Relaxed structures from a DFT study of C2H6 adsorbed on bare cubic TaN(100), distorted

They can include metastable forms and reference structures, such as a clean host or a free molecule. Learned potentials proposed many of the starting structures, and made any amorphous part.

A slab (C2H6N48Ta48), relaxed in r2SCAN+rVV10 with the first 32 atoms held:
104
Lattice="12.4087 0 0 0 12.4087 0 0 0 26" pbc="T T F"
N 0 0 5
N 3.102 0 5
N 6.204 0 5
N 9.306 0 5
Ta 1.551 1.551 5
Ta 4.653 1.551 5
Ta 7.755 1.551 5
Ta 10.858 1.551 5
N 0 3.102 5
N 3.102 3.102 5
N 6.204 3.102 5
N 9.306 3.102 5
Ta 1.551 4.653 5
Ta 4.653 4.653 5
Ta 7.755 4.653 5
Ta 10.858 4.653 5
N 0 6.204 5
N 3.102 6.204 5
N 6.204 6.204 5
N 9.306 6.204 5
Ta 1.551 7.755 5
Ta 4.653 7.755 5
Ta 7.755 7.755 5
Ta 10.858 7.755 5
N 0 9.306 5
N 3.102 9.306 5
N 6.204 9.306 5
N 9.306 9.306 5
Ta 1.551 10.858 5
Ta 4.653 10.858 5
Ta 7.755 10.858 5
Ta 10.858 10.858 5
N 4.604 1.367 7.103
N 10.846 1.382 7.145
N 1.599 1.741 7.101
N 7.763 1.72 7.148
Ta 9.444 3.104 7.115
N 1.595 4.466 7.098
N 7.758 4.483 7.143
N 10.848 4.824 7.146
N 4.616 4.851 7.094
Ta 9.162 6.201 7.115
N 4.606 7.565 7.103
N 10.844 7.586 7.143
N 1.6 7.943 7.105
N 7.772 7.93 7.139
Ta 9.45 9.312 7.115
N 1.599 10.669 7.102
N 7.761 10.685 7.145
N 4.607 11.045 7.101
N 10.853 11.031 7.145
Ta 9.165 12.405 7.113
Ta 0.149 0.001 7.193
Ta 2.885 0.001 7.16
Ta 6.292 -0.001 7.231
Ta 3.319 3.11 7.163
Ta 6.052 3.105 7.207
Ta 12.319 3.102 7.229
Ta 0.148 6.206 7.19
Ta 2.885 6.203 7.164
Ta 6.294 6.205 7.233
Ta 3.32 9.306 7.16
Ta 6.056 9.303 7.194
Ta 12.323 9.307 7.229
Ta 7.629 1.425 9.246
Ta 4.775 1.455 9.222
Ta 1.429 1.63 9.22
Ta 10.984 1.669 9.243
Ta 10.982 4.538 9.242
Ta 1.42 4.575 9.218
Ta 4.762 4.709 9.234
Ta 7.633 4.773 9.243
Ta 7.633 7.64 9.239
Ta 4.776 7.676 9.223
Ta 1.426 7.841 9.223
Ta 10.984 7.875 9.241
Ta 10.984 10.744 9.244
Ta 1.432 10.781 9.222
Ta 4.772 10.931 9.221
Ta 7.63 10.969 9.243
N 9.317 3.101 9.348
N 9.298 6.204 9.35
N 9.299 12.407 9.349
N 3.066 -0.001 9.366
N 3.132 3.099 9.356
N 3.062 6.212 9.351
N 3.137 9.307 9.363
N 9.316 9.31 9.35
N 12.376 0.002 9.544
N 6.251 3.088 9.534
N 12.375 6.208 9.541
N 6.237 9.304 9.545
N 0.024 3.103 9.921
N 6.189 6.213 9.905
N 0.022 9.311 9.924
N 6.181 12.402 9.927
H 5.181 4.035 11.592
H 3.739 5.125 11.592
H 3.08 2.743 12.122
C 4.378 4.474 12.203
C 3.564 3.376 12.87
H 4.882 5.129 12.917
H 4.195 2.739 13.491
H 2.782 3.795 13.505

A slab (C2H6N48Ta48), relaxed in r2SCAN+rVV10 with the first 32 atoms held:
104
Lattice="12.4087 0 0 0 12.4087 0 0 0 26" pbc="T T F"
N 0 0 5
N 3.102 0 5
N 6.204 0 5
N 9.306 0 5
Ta 1.551 1.551 5
Ta 4.653 1.551 5
Ta 7.755 1.551 5
Ta 10.858 1.551 5
N 0 3.102 5
N 3.102 3.102 5
N 6.204 3.102 5
N 9.306 3.102 5
Ta 1.551 4.653 5
Ta 4.653 4.653 5
Ta 7.755 4.653 5
Ta 10.858 4.653 5
N 0 6.204 5
N 3.102 6.204 5
N 6.204 6.204 5
N 9.306 6.204 5
Ta 1.551 7.755 5
Ta 4.653 7.755 5
Ta 7.755 7.755 5
Ta 10.858 7.755 5
N 0 9.306 5
N 3.102 9.306 5
N 6.204 9.306 5
N 9.306 9.306 5
Ta 1.551 10.858 5
Ta 4.653 10.858 5
Ta 7.755 10.858 5
Ta 10.858 10.858 5
Ta 9.164 -0.001 7.115
N 4.606 1.36 7.101
N 10.847 1.38 7.144
N 1.599 1.74 7.101
N 7.767 1.723 7.146
Ta 9.448 3.104 7.114
N 1.598 4.466 7.103
N 7.763 4.481 7.146
N 4.606 4.84 7.103
N 10.85 4.825 7.146
Ta 9.165 6.202 7.114
N 4.605 7.566 7.1
N 10.846 7.584 7.146
N 1.599 7.946 7.101
N 7.766 7.926 7.144
Ta 9.449 9.307 7.115
N 1.596 10.669 7.103
N 7.761 10.685 7.141
N 4.609 11.046 7.103
N 10.852 11.029 7.141
Ta 0.149 0.002 7.195
Ta 2.885 -0.001 7.162
Ta 6.293 0.002 7.229
Ta 3.319 3.1 7.161
Ta 6.057 3.1 7.194
Ta 12.321 3.103 7.23
Ta 0.147 6.206 7.194
Ta 2.885 6.205 7.161
Ta 6.292 6.203 7.23
Ta 3.319 9.307 7.161
Ta 6.055 9.304 7.195
Ta 12.321 9.304 7.228
Ta 7.626 1.439 9.243
Ta 4.769 1.478 9.22
Ta 1.432 1.63 9.221
Ta 10.986 1.671 9.242
Ta 10.984 4.537 9.243
Ta 1.431 4.574 9.222
Ta 4.773 4.732 9.222
Ta 7.629 4.769 9.243
Ta 7.628 7.635 9.242
Ta 4.772 7.677 9.221
Ta 1.435 7.829 9.221
Ta 10.987 7.868 9.243
Ta 10.984 10.739 9.238
Ta 1.431 10.777 9.222
Ta 4.774 10.937 9.222
Ta 7.63 10.976 9.238
N 9.296 0.002 9.343
N 9.316 3.103 9.348
N 9.297 6.203 9.348
N 9.318 9.305 9.343
N 3.067 0 9.364
N 3.137 3.104 9.365
N 3.067 6.202 9.365
N 3.138 9.306 9.364
N 12.377 0.001 9.541
N 6.236 3.103 9.548
N 12.377 6.203 9.548
N 6.236 9.305 9.541
N 6.172 0.008 9.916
N 0.026 3.102 9.919
N 6.178 6.204 9.919
N 0.032 9.299 9.917
H 8.151 10.28 11.679
H 10.453 11.444 11.688
H 10.468 9.861 12.492
C 8.537 10.867 12.527
C 10.055 10.87 12.538
H 8.124 11.875 12.462
H 8.127 10.393 13.421
H 10.451 11.355 13.433

A slab (C2H6N48Ta48), relaxed in r2SCAN+rVV10 with the first 32 atoms held:
104
Lattice="12.4087 0 0 0 12.4087 0 0 0 26" pbc="T T F"
N 0 0 5
N 3.102 0 5
N 6.204 0 5
N 9.306 0 5
Ta 1.551 1.551 5
Ta 4.653 1.551 5
Ta 7.755 1.551 5
Ta 10.858 1.551 5
N 0 3.102 5
N 3.102 3.102 5
N 6.204 3.102 5
N 9.306 3.102 5
Ta 1.551 4.653 5
Ta 4.653 4.653 5
Ta 7.755 4.653 5
Ta 10.858 4.653 5
N 0 6.204 5
N 3.102 6.204 5
N 6.204 6.204 5
N 9.306 6.204 5
Ta 1.551 7.755 5
Ta 4.653 7.755 5
Ta 7.755 7.755 5
Ta 10.858 7.755 5
N 0 9.306 5
N 3.102 9.306 5
N 6.204 9.306 5
N 9.306 9.306 5
Ta 1.551 10.858 5
Ta 4.653 10.858 5
Ta 7.755 10.858 5
Ta 10.858 10.858 5
N 4.604 1.364 7.101
N 10.842 1.381 7.144
N 1.59 1.746 7.1
N 7.766 1.722 7.145
Ta 9.448 3.109 7.12
N 1.587 4.463 7.104
N 7.759 4.482 7.144
N 4.605 4.84 7.103
N 10.852 4.83 7.139
Ta 9.162 6.202 7.112
N 4.601 7.567 7.103
N 10.845 7.587 7.142
N 1.6 7.946 7.099
N 7.765 7.927 7.145
Ta 9.447 9.311 7.115
N 1.598 10.674 7.101
N 7.761 10.685 7.146
N 4.603 11.048 7.104
N 10.849 11.032 7.147
Ta 9.161 12.406 7.114
Ta 0.144 0.004 7.196
Ta 2.883 0.007 7.16
Ta 6.29 0 7.229
Ta 3.314 3.102 7.161
Ta 6.054 3.101 7.192
Ta 12.311 3.103 7.234
Ta 0.148 6.208 7.198
Ta 2.883 6.201 7.16
Ta 6.288 6.206 7.228
Ta 3.318 9.307 7.16
Ta 6.054 9.306 7.193
Ta 12.32 9.31 7.229
Ta 7.624 1.434 9.243
Ta 4.77 1.474 9.221
Ta 1.439 1.612 9.217
Ta 10.98 1.661 9.24
Ta 10.97 4.544 9.242
Ta 1.434 4.584 9.218
Ta 4.768 4.736 9.222
Ta 7.615 4.773 9.242
Ta 7.624 7.639 9.243
Ta 4.771 7.676 9.222
Ta 1.434 7.84 9.22
Ta 10.988 7.88 9.241
Ta 10.983 10.743 9.245
Ta 1.429 10.78 9.222
Ta 4.769 10.936 9.223
Ta 7.626 10.974 9.243
N 9.294 -0.001 9.348
N 9.308 3.094 9.342
N 9.294 6.2 9.34
N 9.316 9.306 9.349
N 3.134 3.103 9.361
N 3.063 6.208 9.369
N 3.137 9.309 9.364
N 3.066 12.405 9.37
N 6.232 3.103 9.542
N 12.38 6.212 9.537
N 6.235 9.306 9.544
N 12.373 -0.001 9.552
N 6.175 -0.001 9.918
N 0.041 3.09 9.88
N 6.176 6.206 9.928
N 0.025 9.308 9.925
H 9.893 4.24 11.642
H 11.441 5.142 11.782
H 9.485 6.697 12.097
C 10.54 4.818 12.317
C 9.796 6.014 12.892
H 10.875 4.117 13.084
H 8.898 5.701 13.427
H 10.426 6.572 13.586

A slab (C2H6N48Ta48), relaxed in r2SCAN+rVV10 with the first 32 atoms held:
104
Lattice="12.4087 0 0 0 12.4087 0 0 0 26" pbc="T T F"
N 0 0 5
N 3.102 0 5
N 6.204 0 5
N 9.306 0 5
Ta 1.551 1.551 5
Ta 4.653 1.551 5
Ta 7.755 1.551 5
Ta 10.858 1.551 5
N 0 3.102 5
N 3.102 3.102 5
N 6.204 3.102 5
N 9.306 3.102 5
Ta 1.551 4.653 5
Ta 4.653 4.653 5
Ta 7.755 4.653 5
Ta 10.858 4.653 5
N 0 6.204 5
N 3.102 6.204 5
N 6.204 6.204 5
N 9.306 6.204 5
Ta 1.551 7.755 5
Ta 4.653 7.755 5
Ta 7.755 7.755 5
Ta 10.858 7.755 5
N 0 9.306 5
N 3.102 9.306 5
N 6.204 9.306 5
N 9.306 9.306 5
Ta 1.551 10.858 5
Ta 4.653 10.858 5
Ta 7.755 10.858 5
Ta 10.858 10.858 5
Ta 9.164 -0.001 7.114
N 4.605 1.365 7.103
N 10.847 1.381 7.145
N 1.6 1.74 7.102
N 7.763 1.722 7.148
Ta 9.445 3.103 7.115
N 1.597 4.466 7.098
N 7.76 4.482 7.143
N 4.615 4.849 7.096
N 10.848 4.824 7.145
Ta 9.164 6.202 7.116
N 4.608 7.565 7.101
N 10.846 7.585 7.144
N 1.599 7.943 7.104
N 7.769 7.929 7.138
Ta 9.45 9.31 7.115
N 1.599 10.669 7.102
N 7.763 10.686 7.145
N 4.607 11.046 7.101
N 10.85 11.031 7.145
Ta 0.148 0 7.193
Ta 2.885 0 7.16
Ta 6.292 0 7.231
Ta 3.32 3.108 7.161
Ta 6.054 3.103 7.204
Ta 12.32 3.102 7.23
Ta 0.148 6.206 7.192
Ta 2.886 6.204 7.163
Ta 6.296 6.206 7.233
Ta 3.32 9.305 7.16
Ta 6.056 9.305 7.195
Ta 12.322 9.307 7.229
Ta 7.628 1.432 9.246
Ta 4.774 1.465 9.223
Ta 1.429 1.63 9.221
Ta 10.983 1.668 9.243
Ta 10.982 4.538 9.242
Ta 1.421 4.576 9.219
Ta 4.766 4.717 9.227
Ta 7.634 4.769 9.242
Ta 7.637 7.642 9.238
Ta 4.775 7.682 9.221
Ta 1.429 7.838 9.223
Ta 10.986 7.874 9.242
Ta 10.986 10.742 9.244
Ta 1.433 10.78 9.222
Ta 4.773 10.932 9.221
Ta 7.63 10.973 9.243
N 9.298 0 9.348
N 9.316 3.102 9.349
N 9.318 9.309 9.349
N 3.067 0 9.363
N 3.131 3.097 9.355
N 3.066 6.207 9.352
N 9.299 6.204 9.35
N 3.138 9.306 9.366
N 12.376 0.001 9.544
N 6.244 3.097 9.547
N 12.375 6.207 9.543
N 6.24 9.306 9.547
N 0.024 3.103 9.92
N 6.19 6.213 9.894
N 0.025 9.309 9.923
N 6.179 12.405 9.922
H 3.897 4.423 11.469
H 4.223 6.885 12.103
H 5.515 4.731 12.172
C 4.443 4.745 12.374
C 3.969 6.111 12.835
H 2.887 6.135 12.976
H 4.231 3.964 13.108
H 4.44 6.391 13.779

A slab (C2H6N48Ta48), relaxed in rev-vdW-DF2 with the first 32 atoms held:
104
Lattice="12.4534 0 0 0 12.4534 0 0 0 26.0936" pbc="T T F"
N 0 0 5.018
N 3.113 0 5.018
N 6.226 0 5.018
N 9.339 0 5.018
Ta 1.557 1.557 5.018
Ta 4.67 1.557 5.018
Ta 7.783 1.557 5.018
Ta 10.897 1.557 5.018
N 0 3.113 5.018
N 3.113 3.113 5.018
N 6.226 3.113 5.018
N 9.339 3.113 5.018
Ta 1.557 4.67 5.018
Ta 4.67 4.67 5.018
Ta 7.783 4.67 5.018
Ta 10.897 4.67 5.018
N 0 6.226 5.018
N 3.113 6.226 5.018
N 6.226 6.226 5.018
N 9.339 6.226 5.018
Ta 1.557 7.783 5.018
Ta 4.67 7.783 5.018
Ta 7.783 7.783 5.018
Ta 10.897 7.783 5.018
N 0 9.339 5.018
N 3.113 9.339 5.018
N 6.226 9.339 5.018
N 9.339 9.339 5.018
Ta 1.557 10.897 5.018
Ta 4.67 10.897 5.018
Ta 7.783 10.897 5.018
Ta 10.897 10.897 5.018
N 4.641 1.379 7.149
N 1.584 1.739 7.147
N 1.582 4.49 7.145
N 4.649 4.859 7.135
N 4.644 7.601 7.149
N 1.583 10.715 7.147
N 4.642 11.077 7.147
Ta 0.131 0 7.236
Ta 2.927 0.001 7.179
Ta 9.199 -0.001 7.159
N 10.886 1.39 7.166
N 7.788 1.724 7.169
Ta 3.298 3.119 7.183
Ta 6.09 3.116 7.246
Ta 9.477 3.113 7.161
N 7.787 4.504 7.163
N 10.886 4.837 7.166
Ta 0.13 6.227 7.234
Ta 2.926 6.226 7.179
Ta 9.198 6.226 7.162
N 10.886 7.616 7.164
N 1.582 7.964 7.151
N 7.795 7.954 7.162
Ta 3.299 9.34 7.178
Ta 6.096 9.339 7.237
Ta 9.481 9.341 7.162
N 7.79 10.729 7.166
N 10.89 11.065 7.165
Ta 6.326 0 7.259
Ta 12.352 3.113 7.258
Ta 6.331 6.23 7.262
Ta 12.353 9.339 7.259
Ta 4.76 1.511 9.264
Ta 7.686 1.463 9.279
Ta 1.468 1.581 9.264
Ta 10.994 1.641 9.276
Ta 1.456 4.648 9.261
Ta 10.992 4.589 9.275
Ta 4.749 4.675 9.265
Ta 7.694 4.757 9.273
Ta 7.691 7.702 9.274
Ta 1.463 7.811 9.266
Ta 4.759 7.768 9.264
Ta 10.991 7.869 9.274
Ta 10.992 10.817 9.276
Ta 1.47 10.875 9.264
Ta 4.757 10.917 9.265
Ta 7.687 10.975 9.276
N 3.08 -0.001 9.432
N 3.141 3.108 9.425
N 9.338 3.112 9.41
N 3.077 6.231 9.414
N 9.344 6.228 9.414
N 3.144 9.34 9.429
N 9.338 9.343 9.415
N 9.343 12.452 9.412
N 12.425 0.001 9.614
N 6.267 3.101 9.597
N 12.422 6.23 9.612
N 6.257 9.339 9.617
N 0.035 3.114 9.793
N 6.191 6.231 9.764
N 0.035 9.345 9.791
N 6.192 12.445 9.802
H 5.121 4.175 11.639
H 3.69 5.276 11.818
H 3.046 2.866 12.302
C 4.372 4.592 12.348
C 3.615 3.46 13.034
H 4.959 5.205 13.049
H 4.301 2.78 13.559
H 2.901 3.853 13.771

A slab (C2H6N48Ta48), relaxed in vdW-DF2 with the first 32 atoms held:
104
Lattice="12.7711 0 0 0 12.7711 0 0 0 26.7592" pbc="T T F"
N 0 0 5.146
N 3.193 0 5.146
N 6.385 0 5.146
N 9.578 0 5.146
Ta 1.596 1.596 5.146
Ta 4.789 1.596 5.146
Ta 7.981 1.596 5.146
Ta 11.175 1.596 5.146
N 0 3.193 5.146
N 3.193 3.193 5.146
N 6.385 3.193 5.146
N 9.578 3.193 5.146
Ta 1.596 4.789 5.146
Ta 4.789 4.789 5.146
Ta 7.981 4.789 5.146
Ta 11.175 4.789 5.146
N 0 6.385 5.146
N 3.193 6.385 5.146
N 6.385 6.385 5.146
N 9.578 6.385 5.146
Ta 1.596 7.981 5.146
Ta 4.789 7.981 5.146
Ta 7.981 7.981 5.146
Ta 11.175 7.981 5.146
N 0 9.578 5.146
N 3.193 9.578 5.146
N 6.385 9.578 5.146
N 9.578 9.578 5.146
Ta 1.596 11.175 5.146
Ta 4.789 11.175 5.146
Ta 7.981 11.175 5.146
Ta 11.175 11.175 5.146
N 4.729 1.387 7.322
N 1.659 1.802 7.322
Ta 9.649 3.323 7.333
N 1.647 4.62 7.329
N 4.738 4.96 7.327
Ta 9.506 6.255 7.333
N 4.726 7.776 7.324
N 1.657 8.189 7.323
Ta 9.655 9.703 7.332
N 1.647 11.006 7.331
N 4.738 11.342 7.331
Ta 9.503 12.646 7.332
Ta 0.182 0.03 7.407
Ta 2.951 0.012 7.379
N 11.121 1.498 7.355
N 8.033 1.698 7.355
Ta 3.434 3.179 7.377
Ta 6.202 3.162 7.412
N 7.89 4.628 7.388
N 11.265 4.949 7.386
Ta 0.182 6.416 7.407
Ta 2.95 6.399 7.379
N 11.123 7.879 7.354
N 8.037 8.081 7.353
Ta 6.203 9.547 7.406
Ta 3.434 9.565 7.378
N 7.897 11.008 7.386
N 11.261 11.339 7.388
Ta 12.721 3.207 7.51
Ta 6.436 6.372 7.507
Ta 12.72 9.594 7.509
Ta 6.438 12.752 7.506
Ta 7.837 1.436 9.546
Ta 4.939 1.467 9.537
Ta 1.442 1.725 9.546
Ta 11.316 1.754 9.543
Ta 1.449 4.689 9.55
Ta 4.931 4.888 9.541
Ta 7.839 7.824 9.541
Ta 4.941 7.85 9.548
Ta 1.445 8.11 9.547
Ta 11.318 8.139 9.543
N 3.202 3.197 9.589
N 9.609 3.195 9.601
Ta 11.318 4.652 9.575
Ta 7.833 4.927 9.578
N 3.182 6.382 9.592
N 9.545 6.381 9.602
N 3.202 9.582 9.589
N 9.612 9.581 9.602
Ta 11.32 11.038 9.576
Ta 1.452 11.074 9.551
Ta 4.935 11.277 9.552
Ta 7.836 11.311 9.574
N 3.183 12.765 9.591
N 9.545 12.768 9.602
N 12.734 0.017 9.791
N 6.424 3.175 9.791
N 12.734 6.402 9.791
N 6.421 9.56 9.789
N 0.018 3.202 10.296
N 6.368 6.378 10.299
N 0.018 9.586 10.296
N 6.369 12.76 10.3
H 4.204 1.981 12.313
H 4.755 4.481 12.403
H 3.118 4.161 12.992
C 4.495 2.479 13.247
C 4.177 3.982 13.192
H 5.561 2.298 13.399
H 3.947 1.986 14.053
H 4.434 4.478 14.131
